Relaxed structures: AuW on amorphous ZrO2

The learned potential PET-MAD made the oxide and the electrode by melting and quenching. DFT then relaxed the atoms toward forces of 0.1 eV/Å.

A periodic stack of oxide and electrode (Au37O84W37Zr42), relaxed in r2SCAN:
200
Lattice="10.5 0 0 0 10.5 0 0 0 27.1177" pbc="T T T"
Zr 3.156 2.703 0.095
O 6.38 5.531 0.064
Zr 0.764 6.121 0.289
Zr 9.122 9.48 0.697
Zr 9.776 2.475 0.822
O 7.773 7.776 0.795
Zr 6.519 1.203 1.019
O 0.191 4.362 1.07
O 0.007 0.532 1.24
O 3.183 0.454 1.21
O 4.986 2.845 1.216
O 10.46 7.878 1.199
O 4.689 8.185 1.322
O 7.724 2.964 1.411
Zr 6.448 4.568 1.841
O 7.398 10.005 1.787
O 4.531 5.656 1.888
O 2.371 2.859 2.027
O 1.794 6.135 2.14
Zr 6.752 8.1 2.445
Zr 1.645 0.231 2.508
O 2.282 8.787 2.506
O 10.142 2.681 2.926
O 7.298 6.068 2.87
Zr 3.566 7.206 2.909
O 5.648 1.086 2.978
Zr 1.065 4.262 3.064
Zr 0.5 7.688 3.237
Zr 4.107 2.575 3.274
O 10.138 5.81 3.533
O 8.51 8.198 3.549
O 0.153 9.721 3.572
O 5.714 3.924 3.706
O 5.236 7.814 3.919
O 8.322 0.834 4.038
O 2.663 1.125 4.03
O 2.996 4.252 4.119
O 2.112 7.086 4.485
Zr 8.52 6.362 4.645
Zr 6.383 0.764 4.867
Zr 9.27 2.523 4.852
O 8.267 4.374 5.001
O 0.617 3.71 5.067
Zr 9.291 9.778 5.093
O 4.745 2.14 5.272
O 10.135 7.774 5.455
O 4.815 9.994 5.467
Zr 6.196 4.051 5.649
O 7.292 9.439 5.567
O 6.634 6.274 5.654
O 7.27 2.314 5.866
Zr 3.196 0.558 5.962
O 9.968 0.99 5.972
Zr 2.355 4.175 6.039
Zr 5.607 8.082 6.019
O 1.791 9.668 5.955
O 3.773 7.518 6.443
Zr 1.753 7.738 6.403
O 2.413 2.298 6.747
O 4.558 4.483 6.903
O 1.465 5.711 7.042
Au 8.972 4.676 7.704
Au 9.979 1.922 7.99
Au 7.251 6.891 8.396
Au 7.454 9.627 8.569
Au 4.787 9.808 8.588
W 2.194 2.587 8.702
Au 2.074 10.274 8.72
Au 4.468 7.115 8.848
Au 5.208 1.925 8.906
W 4.119 4.41 8.859
W 1.652 5.123 8.961
Au 1.707 7.742 9.497
Au 7.204 3.901 9.59
Au 9.993 9.437 9.598
W 10.189 3.795 9.988
Au 9.484 6.595 9.954
Au 8.239 1.335 10.178
W 0.525 1.448 10.458
W 3.203 1.221 10.799
Au 6.524 6.259 11.057
W 3.642 6.021 11.238
Au 4.219 8.815 11.188
W 2.39 3.511 11.325
W 5.07 3.743 11.264
Au 7.771 9.334 11.421
Au 5.795 0.819 11.477
W 1.049 5.865 11.66
Au 1.599 9.617 11.726
W 8.803 5.398 12.46
Au 9.948 8.095 12.486
W 7.73 2.644 12.645
W 10.403 3.449 12.588
W 9.613 0.602 12.681
W 1.739 1.498 13.127
Au 6.057 8.112 13.074
W 6.051 4.837 13.448
W 4.332 2.322 13.479
Au 2.556 7.576 13.455
W 3.204 4.845 13.558
W 3.944 10.118 13.688
W 6.756 0.337 13.934
W 0.198 6.095 14.159
W 1.03 9.79 14.517
W 8.803 4.328 14.848
Au 7.813 6.836 14.784
W 8.825 9.326 14.752
W 9.559 1.666 14.925
W 4.746 6.594 14.916
W 6.711 2.683 15.134
Au 1.133 3.579 15.073
W 2.37 1.197 15.664
W 5.942 9.025 15.695
W 4.102 3.642 15.807
W 3.346 8.902 15.834
Au 2.308 5.913 16.041
W 4.945 1.006 16.138
W 6.329 4.953 16.317
Au 0.264 7.721 16.32
W 7.502 0.518 16.72
W 10.12 10.341 16.729
W 8.53 2.932 17.15
Au 10.352 5.087 17.231
Au 8.099 8.369 17.474
Au 0.642 2.301 17.613
Au 5.531 7.265 17.791
W 6.152 2.912 17.985
Au 2.377 10.236 18.112
Au 3.315 2.342 18.205
Au 3.983 5.008 18.169
Au 7.867 5.664 18.318
Au 2.583 7.49 18.303
Au 5.5 10.073 18.406
Au 0.05 8.809 18.909
Au 9.021 0.871 19.049
O 6.294 3.189 19.961
O 4.495 5.541 20.418
O 5.229 0.154 20.628
O 8.283 5.434 20.706
Zr 6.426 6.476 20.847
O 3.181 2.238 20.978
O 0.917 7.251 21.011
O 6.936 8.327 21.014
O 7.929 1.351 21.12
Zr 10.321 5.561 21.075
O 10.051 3.408 21.188
Zr 4.676 3.591 21.2
O 1.783 4.785 21.219
Zr 7.971 3.307 21.438
Zr 2.989 6.583 21.529
Zr 0.569 9.276 21.549
O 1.213 0.686 21.616
Zr 3.538 0.198 21.726
O 2.734 8.882 21.682
Zr 6.902 10.229 21.719
Zr 1.37 2.781 21.872
O 9.078 9.488 21.998
O 6.396 4.669 22.17
O 4.937 7.117 22.257
O 5.443 2.387 22.846
O 3.812 4.499 22.823
O 9.95 5.75 22.955
O 5.18 10.02 23.119
O 2.991 1.056 23.523
O 8.437 3.25 23.464
O 2.584 6.702 23.502
O 0.459 8.768 23.61
O 7.483 0.323 23.815
O 1.265 3.309 23.828
Zr 5.219 8.047 23.997
Zr 8.973 9.39 24.01
Zr 5.807 4.219 24.138
O 7.289 8.072 24.107
Zr 2.698 4.753 24.535
O 10.006 0.679 24.559
Zr 4.922 1.224 24.565
Zr 9.493 4.864 24.688
O 7.478 5.373 24.722
O 3.604 8.952 24.847
O 4.652 5.784 24.924
Zr 1.802 7.979 24.904
Zr 1.486 1.007 25.043
Zr 8.317 1.848 24.966
O 4.025 3.207 25.115
O 6.413 2.531 25.327
O 1.034 5.908 25.31
O 3.413 1.008 25.963
O 9.395 3.256 25.98
Zr 7.558 7.042 26.045
O 9.029 8.76 25.964
O 1.548 9.752 26.029
O 5.557 7.824 26.063
O 9.355 6.068 26.363
O 5.555 0.177 26.646
O 1.242 2.246 26.608
O 2.886 4.767 26.772
O 2.631 7.463 26.811
O 8.365 0.966 26.968
Zr 4.448 6.307 27.035
Zr 3.736 9.55 26.973

A periodic stack of oxide and electrode (Au37O84W37Zr42), relaxed in r2SCAN:
200
Lattice="10.5 0 0 0 10.5 0 0 0 27.6066" pbc="T T T"
O 3.642 8.281 0.055
Zr 2.57 2.831 0.217
O 6.446 9.322 0.285
Zr 7.621 0.595 0.353
Zr 7.183 5.338 0.395
O 3.426 0.938 0.557
Zr 9.759 2.935 0.566
O 1.029 4.247 0.881
O 3.21 5.999 1.263
O 0.577 1.757 1.546
O 8.974 4.685 1.524
O 0.384 6.803 1.478
Zr 9.345 8.348 1.462
O 8.099 2.297 1.597
Zr 2.298 8.039 1.554
O 6.009 0.741 1.944
O 3.661 3.017 2.108
O 6.162 4.668 2.051
O 0.665 9.261 2.093
O 8.689 10.242 2.204
O 3.675 9.436 2.438
O 8.08 7.247 2.518
Zr 4.125 1.039 2.565
Zr 4.058 4.912 2.811
Zr 0.376 5.213 2.775
Zr 0.19 0.509 3.041
Zr 7.694 3.782 3.131
O 2.595 7.336 3.477
O 2.151 0.919 3.598
Zr 7.309 0.363 3.696
O 6.216 9.103 3.663
O 2.08 4.638 3.763
O 5.056 6.461 3.787
O 6.464 2.441 3.894
O 9.602 4.176 3.942
O 9.163 1.516 4.037
Zr 4.357 8.448 4.145
O 0.014 6.606 4.295
Zr 7.376 7.527 4.373
O 4.52 0.613 4.619
O 8.539 9.2 4.641
O 7.322 5.306 4.701
O 4.405 3.924 4.787
O 0.381 10.316 5.261
Zr 1.759 6.988 5.399
Zr 2.386 0.455 5.51
O 2.935 8.965 5.496
O 7.253 1.005 5.71
O 0.996 2.278 5.731
Zr 2.339 3.831 5.738
Zr 9.373 5.242 5.724
Zr 5.564 2.169 5.763
Zr 5.337 5.592 5.848
O 5.755 7.613 5.817
Zr 9.447 1.593 6.056
O 3.32 5.871 6.076
O 0.851 5.135 6.233
O 8.555 7.067 6.183
Zr 9.638 8.827 6.314
O 3.454 2.087 6.449
O 8.886 3.454 6.484
O 0.803 7.944 6.808
O 6.005 3.932 6.905
O 9.082 10.455 7.32
Au 5.967 8.666 8.057
Au 6.031 0.981 8.445
W 3.549 2.297 8.493
Au 0.755 2.55 8.643
Au 8.474 2.815 8.742
Au 4.542 6.313 8.653
W 5.62 3.677 8.91
Au 3.62 10.052 9.122
Au 0.345 5.359 9.229
Au 0.939 9.879 9.184
W 8.467 10.257 9.255
W 2.829 4.291 9.815
Au 9.744 7.779 9.858
Au 6.887 6.949 10.278
W 5.911 9.548 10.6
W 2.263 1.52 10.733
Au 3.364 7.669 10.777
W 10.064 0.886 10.944
W 7.45 1.64 10.863
W 4.845 2.183 11.018
Au 7.699 4.428 11.019
W 4.888 5.141 11.102
W 10.326 3.47 11.157
W 8.144 9.11 11.596
Au 1.234 6.27 11.839
W 1.081 9.275 12.076
W 3.518 10.119 12.083
W 2.711 3.756 12.304
Au 9.019 6.555 12.38
W 5.438 7.963 12.712
W 6.304 0.389 12.88
W 0.909 1.88 13.014
W 5.901 3.398 12.953
W 8.575 2.559 13.052
W 9.373 0.079 13.483
W 3.792 1.709 13.653
W 2.779 7.893 13.722
Au 0.194 4.469 13.751
Au 4.242 5.518 13.78
Au 7.022 5.978 14.077
W 7.387 8.822 14.348
Au 10.4 7.912 14.483
W 1.601 10.354 14.512
W 4.63 9.909 14.655
W 7.138 0.997 15.286
W 10.091 1.95 15.407
W 2.052 2.857 15.437
Au 7.918 3.7 15.433
Au 4.971 3.342 15.526
Au 2.252 5.897 15.64
W 5.243 7.547 15.683
W 9.233 9.859 16.05
Au 10.013 5.488 16.165
W 2.844 8.731 16.236
W 3.569 1.06 16.457
W 8.047 7.372 16.478
W 6.293 9.608 16.931
W 1.063 0.426 17.03
Au 6.161 5.313 16.97
Au 0.466 8.219 17.645
Au 3.27 4.002 17.684
Au 5.862 1.762 17.819
Au 0.322 3.162 17.789
Au 8.621 1.132 18.052
Au 3.515 6.95 18.176
Au 7.954 3.687 18.397
W 8.367 8.955 18.438
Au 1.063 5.742 18.533
Au 3.99 9.856 18.574
Au 8.836 6.201 18.816
Au 6.167 7.419 18.815
Au 2.553 1.731 19.072
Au 0.313 0.063 19.508
Au 4.994 5.025 19.613
O 8.403 8.765 20.502
O 1.382 4.738 20.745
O 4.689 9.546 20.734
O 1.851 7.918 21.184
Zr 10.255 8.125 21.194
O 5.951 2.673 21.287
O 9.029 3.072 21.331
Zr 2.832 6.005 21.276
Zr 6.525 8.898 21.412
O 10.431 10.114 21.711
O 9.563 6.155 21.759
Zr 10.391 4.28 21.978
Zr 3.268 9.225 22.095
Zr 4.317 2.521 22.32
O 3.514 4.369 22.393
O 4.061 7.227 22.402
O 3.117 0.856 22.516
O 7.396 10.423 22.495
Zr 7.462 2.905 22.613
O 6.892 7.321 22.591
O 9.755 8.218 23.23
O 5.13 9.287 23.208
O 1.668 6.06 23.288
Zr 9.336 10.287 23.381
O 0.971 3.261 23.58
O 6.479 4.27 23.709
O 9.1 4.345 23.71
Zr 8.651 6.401 23.692
O 5.783 1.881 23.757
O 2.003 9.333 23.84
O 8.447 1.717 24.001
Zr 5.296 7.255 24.087
Zr 2.499 4.486 24.303
Zr 6.275 0.015 24.432
O 3.595 2.734 24.381
O 0.238 0.748 24.498
Zr 2.293 0.954 24.475
Zr 1.462 7.615 24.797
O 8.017 9.553 24.92
Zr 9.948 2.668 25.033
O 4.521 5.315 24.962
O 7.163 6.734 25.02
O 10.064 6.621 25.177
O 3.443 7.457 25.182
Zr 5.533 3.477 25.314
O 3.76 0.188 25.496
O 5.632 8.8 25.569
O 1.917 5.452 26.006
O 1.505 2.353 26.137
O 6.196 0.952 26.406
O 9.823 4.151 26.457
Zr 7.449 8.236 26.451
O 6.906 3.935 26.691
O 9.071 1.655 26.789
Zr 3.843 6.237 26.851
O 1.192 7.761 26.871
O 3.998 3.898 26.969
Zr 0.156 5.953 27.083
Zr 4.607 9.992 27.188
O 5.808 6.582 27.309
O 8.881 9.426 27.428
O 8.65 6.82 27.523

A periodic stack of oxide and electrode (Au37O84W37Zr42), relaxed in r2SCAN:
200
Lattice="10.5 0 0 0 10.5 0 0 0 26.8271" pbc="T T T"
O 2.927 2.217 0.013
Zr 7.612 9.459 0.002
Zr 3.981 4.099 0.172
Zr 7.497 2.092 0.329
O 5.873 5.257 0.253
O 9.349 3.443 0.408
O 1.771 8.247 0.421
O 0.885 0.863 0.779
O 2.876 5.644 0.943
O 9.795 8.946 0.919
O 8.666 0.605 1.001
O 6.147 0.289 1.08
O 3.474 10.365 1.304
Zr 6.116 6.79 1.541
O 8.205 5.752 1.614
O 1.229 3.379 1.685
O 4.665 8.153 1.753
O 7.345 8.449 1.922
O 0.22 5.875 2.017
Zr 2.553 1.713 2.107
O 7.242 3.107 2.061
Zr 2.51 8.705 2.228
O 3.97 3.528 2.256
Zr 9.375 7.431 2.298
Zr 10.063 0.137 2.45
Zr 9.345 4.012 2.543
Zr 2.052 4.96 2.864
Zr 5.446 9.824 2.871
O 1.668 0.066 3.003
O 9.877 2.046 3.183
O 2.562 6.937 3.245
O 0.424 8.531 3.222
O 4.258 1.137 3.269
Zr 5.686 2.655 3.279
O 5.941 6.056 3.354
O 6.637 0.873 3.782
O 3.75 9.196 3.96
O 0.293 4.417 4.112
O 9.043 9.912 4.06
O 2.13 2.336 4.166
O 8.255 4.281 4.267
O 8.754 7.066 4.286
O 6.419 8.887 4.503
O 2.927 5.021 4.756
Zr 2.696 0.273 4.921
Zr 6.557 6.912 4.978
O 5.674 3.351 5.102
Zr 0.133 2.444 5.233
Zr 2.888 7.16 5.214
Zr 10.488 8.89 5.348
Zr 7.557 10.444 5.344
O 0.6 0.453 5.443
Zr 9.66 5.584 5.485
O 0.712 6.88 5.541
O 8.482 1.72 5.705
O 4.764 7.055 5.816
O 2.047 8.967 5.761
Zr 3.396 3.373 5.918
O 3.829 1.352 6.093
Zr 7.511 3.424 6.156
O 7.514 5.635 6.398
O 1.54 3.13 6.543
O 9.536 3.827 6.456
O 8.662 9.014 6.466
O 4.284 4.475 7.312
Au 5.531 0.218 7.453
Au 5.138 7.808 8.076
Au 10.291 6.513 8.28
W 8.285 8.578 8.395
W 7.385 6.166 8.459
Au 0.49 9.214 8.552
Au 1.164 1.412 8.688
Au 6.657 2.497 8.732
Au 1.459 4.256 8.676
Au 2.509 6.97 8.763
Au 3.237 9.731 8.847
Au 3.853 1.917 9.048
W 4.287 4.784 9.178
Au 9.025 3.762 9.26
W 9.11 0.833 9.404
W 6.855 10.29 9.721
W 6.507 4.717 10.409
W 6.291 7.669 10.448
W 8.877 6.343 10.58
Au 0.529 2.967 11.016
W 9.031 8.941 10.976
W 2.342 5.131 11.093
Au 0.886 7.481 11.093
Au 1.058 10.392 11.099
W 3.478 8.233 11.188
W 3.998 3.263 11.363
Au 6.527 2.025 11.594
Au 4.398 0.289 11.762
W 8.999 1.076 11.858
W 4.652 6.053 11.903
W 8.623 4.055 12.14
W 7.002 9.772 12.321
W 7.283 6.637 12.616
Au 2.256 1.715 12.846
W 6.031 4.193 13.217
W 10.058 6.584 13.251
W 2.047 9.234 13.27
W 4.808 8.444 13.381
W 2.337 6.534 13.521
W 0.237 4.093 13.597
Au 9.741 9.395 13.571
W 3.397 4.142 13.724
W 7.835 2.571 14.208
Au 10.284 1.422 14.321
W 5.288 6.26 14.705
Au 7.494 8.204 14.725
W 3.617 0.018 14.769
Au 6.396 0.226 14.812
W 8.305 5.325 14.783
Au 5.142 2.677 15.416
Au 1.984 2.649 15.509
W 0.417 7.855 15.599
W 1.045 5.346 15.683
W 3.018 7.85 15.729
W 1.364 10.277 15.805
W 9.529 3.423 15.99
W 3.541 5.108 16.131
Au 9.153 9.93 16.368
Au 6.834 6.808 16.923
Au 5 9.48 17.017
Au 7.442 1.462 17.064
Au 7.031 4.135 17.257
Au 3.301 1.24 17.387
Au 9.458 5.904 17.376
W 1.553 6.678 17.945
Au 1.364 3.59 18.019
Au 4.367 6.928 18.037
Au 4.398 3.684 18.147
W 2.201 9.131 18.05
Au 7.336 9.437 18.409
Au 0.393 0.896 18.499
W 10.338 8.653 18.523
Au 9.213 3.05 18.664
Au 8.104 6.969 19.411
O 1.839 5.853 19.72
O 2.979 9.745 19.814
Zr 5.029 9.62 20.129
O 5.124 1.103 20.345
O 4.532 4.186 20.433
O 4.619 7.537 20.356
O 10.172 8.764 20.589
O 7.387 3.424 20.714
Zr 3.608 5.905 20.811
Zr 0.351 6.677 20.925
Zr 1.362 9.94 20.991
O 9.981 4.805 21.168
Zr 5.566 2.723 21.33
O 1.65 1.455 21.484
Zr 8.203 8.557 21.696
O 6.335 9.406 21.661
O 7.072 6.418 21.797
O 1.961 7.74 21.803
Zr 0.659 3.192 21.894
Zr 8.126 4.575 22.043
O 1.867 4.846 22.07
O 3.821 10.006 22.548
O 8.973 10.258 22.491
O 9.587 7.21 22.641
O 4.235 5.715 22.721
O 4.075 2.735 22.915
O 9.375 2.87 22.877
O 6.714 1.463 23.023
O 6.365 4.134 23.046
O 1.318 9.982 23.042
Zr 2.723 1.041 23.456
Zr 6.026 6.422 23.458
Zr 5.666 9.781 23.63
O 1.587 2.814 23.736
O 7.308 8.294 23.674
Zr 2.557 8.362 23.683
Zr 2.897 4.506 23.833
O 4.654 8.003 23.826
Zr 8.75 1.094 23.86
O 7.845 5.779 24.354
O 4.596 0.948 24.541
Zr 5.825 2.701 24.472
O 2.555 6.455 24.647
Zr 9.128 7.513 24.615
O 0.708 8.062 24.932
O 4.536 4.285 25.04
O 10.425 1.28 25.24
O 2.532 10.143 25.218
O 9.126 9.505 25.289
O 7.378 0.853 25.424
O 7.496 3.43 25.512
O 1.875 4.329 25.824
O 5.725 9.416 25.782
O 9.959 5.991 25.914
Zr 0.554 9.838 26.087
Zr 1.429 6.413 26.333
Zr 8.049 5.204 26.37
O 7.683 7.398 26.366
Zr 4.527 0.402 26.537
Zr 0.763 2.7 26.525
O 5.424 2.37 26.649

A periodic stack of oxide and electrode (Au37O84W37Zr42), relaxed in r2SCAN:
200
Lattice="10.5 0 0 0 10.5 0 0 0 27.3992" pbc="T T T"
O 8.561 2.633 0.044
Zr 7.662 5.176 0.012
Zr 7.261 8.536 0.029
Zr 6.619 1.571 0.092
Zr 3.959 6.217 0.137
O 8.08 10.361 0.183
Zr 3.938 9.692 0.341
O 2.128 5.708 0.646
O 0.225 3.572 1.14
O 8.2 7.053 1.141
O 10.276 0.915 1.271
O 3.421 7.944 1.31
O 10.492 8.776 1.343
O 5.016 0.888 1.444
O 2.562 0.17 1.502
O 5.761 8.842 1.66
O 2.86 3.382 1.777
O 7.814 4.353 1.9
O 5.081 5.876 1.89
O 0.108 6.284 1.914
O 7.335 1.57 2.133
Zr 9.156 2.553 2.109
Zr 1.441 4.705 2.389
Zr 3.549 1.804 2.645
Zr 0.806 10.359 2.599
Zr 9.322 7.489 2.912
Zr 6.457 10.39 2.957
Zr 4.434 7.551 3.057
Zr 6.38 4.82 3.222
O 8.25 9.33 3.196
O 4.957 3.334 3.624
O 10.111 3.785 3.579
O 2.671 6.226 3.554
O 9.886 1.196 3.697
O 1.973 1.143 3.82
O 7.77 6.37 3.903
O 4.844 0.74 4.065
O 0.188 8.968 4.087
O 3.119 8.686 4.278
O 5.742 8.732 4.253
O 2.118 3.744 4.364
O 5.213 6.104 4.561
O 10.328 6.439 4.621
O 7.368 3.699 4.686
O 7.328 0.746 4.824
Zr 0.583 2.472 4.865
Zr 1.589 7.444 4.999
Zr 8.992 10.159 5.014
Zr 5.861 2.257 5.247
Zr 3.568 4.894 5.166
Zr 9.004 4.934 5.301
Zr 6.784 7.329 5.739
Zr 4.434 9.624 5.689
O 8.239 8.656 6.008
O 10.453 0.757 6.21
O 4.697 3.642 6.231
O 10.176 3.641 6.21
O 2.495 6.143 6.213
O 5.122 0.824 6.571
O 7.802 5.851 6.58
O 5.302 8.238 6.748
Au 1.954 8.871 7.5
Au 3.279 0.947 7.796
W 0.739 0.815 7.909
Au 7.032 1.671 8.225
Au 5.717 3.988 8.22
Au 8.044 9.69 8.76
Au 1.237 3.361 8.88
Au 3.346 5.291 9.164
Au 9.447 1.9 9.486
Au 8.982 4.624 9.562
Au 1.117 7.032 9.589
W 0.131 9.618 9.632
Au 5.251 10.427 9.6
Au 3.833 2.636 9.897
Au 6.062 5.967 10.022
Au 3.9 7.981 9.981
Au 8.843 7.318 10.126
W 2.506 10.354 10.37
W 6.69 3.17 10.62
W 6.587 8.567 10.908
W 7.618 0.653 11.234
W 10.476 0.625 11.708
Au 1.774 3.064 11.726
Au 10.424 5.468 11.836
Au 2.668 6.036 11.782
W 4.958 1.266 11.99
W 1.553 8.608 12.045
W 9.175 2.925 12.113
W 4.797 4.182 12.082
W 7.639 4.985 12.155
W 9.248 8.973 12.364
W 5.764 6.855 12.647
W 4.124 8.903 12.641
W 2.416 0.532 12.963
W 6.751 9.709 13.269
W 6.684 2.489 13.483
W 8.712 0.847 13.961
W 3.536 2.913 14.013
W 1.642 4.723 14.047
Au 7.992 7.177 14.041
W 0.481 2.313 14.085
Au 0.246 7.215 14.134
W 3.81 6.2 14.23
W 0.35 9.902 14.324
Au 9.343 4.728 14.44
W 4.717 0.426 14.57
W 5.931 4.708 14.668
W 2.708 8.761 14.859
W 5.548 8.216 15.188
W 2.245 1.123 15.786
Au 7.079 0.047 16.038
Au 8.159 2.761 15.956
W 5.364 2.53 16.139
Au 9.078 8.608 16.173
W 3.508 4.362 16.283
W 1.646 6.281 16.306
W 10.206 0.744 16.427
Au 7.241 6.176 16.484
Au 0.833 3.444 16.607
W 4.015 7.01 16.94
W 1.198 8.926 16.909
W 3.993 9.928 16.855
Au 9.277 4.769 17.822
Au 3.386 2.236 18.078
Au 6.007 8.61 18.247
Au 6.847 3.498 18.381
Au 5.954 0.868 18.486
W 5.658 5.849 18.559
Au 8.769 10.091 18.561
Au 1.178 0.581 18.686
Au 0.531 6.71 18.695
Au 2.95 5.173 18.851
Au 8.288 7.247 18.938
Au 2.804 8.456 18.982
O 5.571 6.226 20.415
O 0.769 9.239 20.915
O 0.547 6.049 21.024
O 3.162 0.584 21.157
O 1.353 2.396 21.158
O 3.264 7.784 21.158
Zr 7.842 10.136 21.248
Zr 6.886 3.45 21.328
O 6.081 9.009 21.354
O 7.217 1.528 21.516
O 4.893 3.652 21.479
Zr 3.88 5.863 21.644
Zr 0.437 4.148 21.719
O 7.898 5.228 21.756
Zr 7.07 7.071 21.752
Zr 1.051 0.452 21.919
O 8.631 8.408 22
Zr 4.144 9.542 22.039
Zr 1.102 7.714 22.075
Zr 3.415 2.39 22.213
O 9.558 0.467 22.316
O 9.196 3.225 22.289
O 2.485 4.402 22.32
O 5.416 6.228 22.926
O 2.249 9.439 23.059
O 4.631 0.838 23.222
O 2.676 6.754 23.349
O 6.913 3.355 23.441
O 7.314 10.246 23.445
O 1.891 1.558 23.533
O 0.226 4.98 23.594
Zr 8.395 1.611 23.716
Zr 8.554 4.795 23.804
O 7.763 6.872 23.782
O 0.213 8.143 23.844
O 4.713 8.686 23.883
O 3.752 3.283 24.145
Zr 8.792 8.779 24.229
Zr 2.28 5.023 24.468
Zr 5.601 10.401 24.796
O 9.225 3.107 24.865
Zr 5.73 6.942 24.891
Zr 2.392 8.412 24.93
O 9.344 0.115 25.022
Zr 5.578 3.466 25.193
O 6.869 1.596 25.299
O 7.081 5.017 25.304
Zr 2.635 1.754 25.396
O 6.872 8.631 25.35
O 4.316 5.338 25.549
O 1.652 6.546 25.706
O 3.294 10.252 25.723
O 1.748 3.651 25.836
O 4.557 1.934 26.167
O 4.056 7.847 26.226
O 0.829 1.346 26.324
O 9.215 8.232 26.328
O 1.225 8.897 26.538
Zr 10.369 3.22 26.588
O 9.595 5.335 26.658
O 5.721 10.155 26.832
O 6.216 6.664 26.964
Zr 10.109 10.221 26.95
O 6.146 3.625 27.225
Zr 0.339 7.025 27.342
